Relaxed structures from a DFT study of these cases:
- Zr in place of one Sc atom 0.2 Å below the Al/Sc-terminated Al3Sc(111) surface
- Zr in place of one Sc atom 2.6 Å below the Al/Sc-terminated Al3Sc(111) surface
- Zr in place of one Sc atom 4.9 Å below the Al/Sc-terminated Al3Sc(111) surface

They can include metastable forms, forms that only their symmetry keeps from distorting, and reference structures, such as a clean host or a free molecule. Many lattices were held, and may come from another functional. Learned potentials proposed many of the starting structures, and made any amorphous part.

A slab (54 Al, 17 Sc and 1 Zr atoms), relaxed in rev-vdW-DF2 with the first 24 atoms held:
72
Lattice="10.0212 0 0 -5.0106 8.6786 0 0 0 25.3" pbc="T T F"
Sc 3.34 0 5.5
Al 8.351 0 5.5
Al 0.835 1.446 5.5
Al 5.846 1.446 5.5
Sc -1.67 2.893 5.5
Al 3.34 2.893 5.5
Al 0.835 4.339 5.5
Al 5.846 4.339 5.5
Al -1.67 5.786 5.5
Sc 3.34 5.786 5.5
Al -4.176 7.232 5.5
Al 0.835 7.232 5.5
Al 1.67 0 7.862
Sc 6.681 0 7.862
Al -0.835 1.446 7.862
Al 4.176 1.446 7.862
Sc 1.67 2.893 7.862
Al 6.681 2.893 7.862
Al -0.835 4.339 7.862
Al 4.175 4.339 7.862
Sc -3.34 5.786 7.862
Al 1.67 5.786 7.862
Al -0.835 7.232 7.862
Al 4.175 7.232 7.862
Sc 0 0.002 10.233
Al 5.018 0 10.242
Al 7.517 1.448 10.239
Al 2.502 1.453 10.243
Al 0.007 2.893 10.246
Sc 5.011 2.894 10.227
Al -2.508 4.346 10.242
Al 2.506 4.341 10.239
Sc 0.002 5.787 10.232
Al 5.018 5.787 10.242
Al -2.505 7.233 10.24
Al 2.502 7.238 10.245
Sc 3.343 0.005 12.623
Al 0.827 1.44 12.617
Al 5.848 1.444 12.6
Sc -1.671 2.895 12.623
Al 3.336 2.895 12.6
Al 0.832 4.34 12.61
Al 5.843 4.337 12.604
Al -1.671 5.788 12.606
Sc 3.341 5.787 12.623
Al -4.173 7.233 12.607
Al 0.832 7.222 12.616
Al 3.342 8.676 12.609
Sc 6.679 0.008 14.958
Al 4.159 1.42 14.994
Al -0.842 1.473 15.018
Sc 1.676 2.897 14.958
Al 6.719 2.891 14.992
Al -0.841 4.319 15.026
Al 4.153 4.373 14.991
Al 1.695 5.795 15.018
Sc 6.675 5.778 14.96
Al 4.158 7.218 15.027
Al -0.851 7.252 15.017
Al -3.317 8.676 15.016
Zr 5.014 2.901 17.193
Sc 0.002 0.007 17.298
Sc 0.003 5.792 17.297
Al 4.993 0.008 17.526
Al 2.52 1.437 17.526
Al -0.012 2.898 17.506
Al 7.523 4.324 17.523
Al 4.99 5.785 17.523
Al 2.513 7.226 17.506
Al -2.494 7.254 17.527
Al 7.526 1.476 17.557
Al 2.523 4.363 17.556

A slab (54 Al, 17 Sc and 1 Zr atoms), relaxed in rev-vdW-DF2 with the first 24 atoms held:
72
Lattice="10.0212 0 0 -5.0106 8.6786 0 0 0 25.3" pbc="T T F"
Sc 3.34 0 5.5
Al 8.351 0 5.5
Al 0.835 1.446 5.5
Al 5.846 1.446 5.5
Sc -1.67 2.893 5.5
Al 3.34 2.893 5.5
Al 0.835 4.339 5.5
Al 5.846 4.339 5.5
Al -1.67 5.786 5.5
Sc 3.34 5.786 5.5
Al -4.176 7.232 5.5
Al 0.835 7.232 5.5
Al 1.67 0 7.862
Sc 6.681 0 7.862
Al -0.835 1.446 7.862
Al 4.176 1.446 7.862
Sc 1.67 2.893 7.862
Al 6.681 2.893 7.862
Al -0.835 4.339 7.862
Al 4.175 4.339 7.862
Sc -3.34 5.786 7.862
Al 1.67 5.786 7.862
Al -0.835 7.232 7.862
Al 4.175 7.232 7.862
Sc 0 0.002 10.24
Al 5.017 0.001 10.241
Al 7.516 1.448 10.239
Al 2.503 1.453 10.241
Al 0.006 2.893 10.242
Sc 5.012 2.896 10.239
Al -2.51 4.349 10.238
Al 2.506 4.34 10.239
Sc 0.001 5.786 10.24
Al 5.021 5.787 10.237
Al -2.505 7.232 10.232
Al 2.502 7.238 10.242
Al 8.352 0.003 12.611
Al 0.829 1.442 12.617
Al 5.846 1.446 12.612
Sc -1.67 2.898 12.619
Al 3.34 2.893 12.611
Al 0.837 4.342 12.611
Al 5.841 4.332 12.597
Al -1.667 5.786 12.592
Sc 3.344 5.788 12.619
Al -4.178 7.236 12.592
Al 0.834 7.225 12.617
Sc -1.671 8.677 12.616
Sc 6.686 0 14.948
Sc 1.666 2.898 14.947
Zr -3.341 5.788 14.901
Al 1.703 0.005 15.019
Al 4.165 1.43 15.026
Al -0.847 1.472 15.02
Al 6.714 2.893 15.024
Al -0.848 4.32 15.026
Al 4.157 4.368 15.024
Al 1.696 5.789 15.02
Al 4.163 7.212 15.027
Al -0.849 7.264 15.02
Sc 0.006 0.005 17.295
Sc 5.019 2.908 17.302
Sc 0.001 5.794 17.295
Al 4.988 0.009 17.484
Al 2.523 1.432 17.484
Al 7.535 1.474 17.531
Al -0.022 2.903 17.486
Al -2.502 4.355 17.512
Al 2.519 4.37 17.529
Al 5.022 5.797 17.512
Al -2.504 7.236 17.54
Al 2.525 7.218 17.488

A slab (54 Al, 17 Sc and 1 Zr atoms), relaxed in rev-vdW-DF2 with the first 24 atoms held:
72
Lattice="10.0212 0 0 -5.0106 8.6786 0 0 0 25.3" pbc="T T F"
Sc 3.34 0 5.5
Al 8.351 0 5.5
Al 0.835 1.446 5.5
Al 5.846 1.446 5.5
Sc -1.67 2.893 5.5
Al 3.34 2.893 5.5
Al 0.835 4.339 5.5
Al 5.846 4.339 5.5
Al -1.67 5.786 5.5
Sc 3.34 5.786 5.5
Al -4.176 7.232 5.5
Al 0.835 7.232 5.5
Al 1.67 0 7.862
Sc 6.681 0 7.862
Al -0.835 1.446 7.862
Al 4.176 1.446 7.862
Sc 1.67 2.893 7.862
Al 6.681 2.893 7.862
Al -0.835 4.339 7.862
Al 4.175 4.339 7.862
Sc -3.34 5.786 7.862
Al 1.67 5.786 7.862
Al -0.835 7.232 7.862
Al 4.175 7.232 7.862
Sc 0.003 0.001 10.238
Al 5.024 0.001 10.235
Al 7.519 1.446 10.237
Al 2.5 1.459 10.235
Al 0.01 2.897 10.244
Sc 5.01 2.892 10.236
Al 2.504 4.342 10.238
Al 7.509 4.346 10.243
Sc -0.001 5.789 10.238
Al 5.02 5.784 10.243
Al -2.506 7.23 10.229
Al 2.503 7.243 10.244
Zr 3.342 0.003 12.616
Al 8.349 0.001 12.61
Al 0.821 1.443 12.617
Al 5.854 1.454 12.608
Sc -1.668 2.896 12.618
Al 3.342 2.905 12.608
Al 0.837 4.338 12.61
Al 5.841 4.332 12.616
Al -1.668 5.777 12.607
Sc 3.341 5.789 12.618
Al 0.838 7.218 12.617
Al 5.837 7.23 12.607
Sc 6.678 0.003 14.946
Sc 1.673 2.893 14.946
Sc -3.337 5.793 14.949
Al 1.694 0.003 15.026
Al 4.167 1.433 15.027
Al 9.17 1.47 15.014
Al 6.709 2.897 15.014
Al -0.842 4.319 15.021
Al 4.164 4.367 15.014
Al 1.697 5.785 15.014
Al 4.16 7.217 15.021
Al -0.846 7.256 15.026
Sc 0.005 0.008 17.289
Sc 5.013 2.898 17.287
Sc 0.003 5.794 17.289
Al 4.992 0.006 17.496
Al 2.518 1.435 17.497
Al 7.53 1.469 17.534
Al -0.015 2.902 17.494
Al -2.491 4.329 17.494
Al 2.517 4.363 17.533
Al 4.992 5.793 17.494
Al 2.519 7.224 17.494
Al -2.489 7.261 17.537
